Relaxed crystal structures

SbN (Pnma), no spin, relaxed in r2SCAN+rVV10:
{"group": "Pnma", "cell": {"a": 11.454, "b": 3.276, "c": 4.032}, "sites": [["Sb", "4c", 0.1443, 0.25, 0.2509], ["N", "4c", 0.3113, 0.25, 1.0436]]}
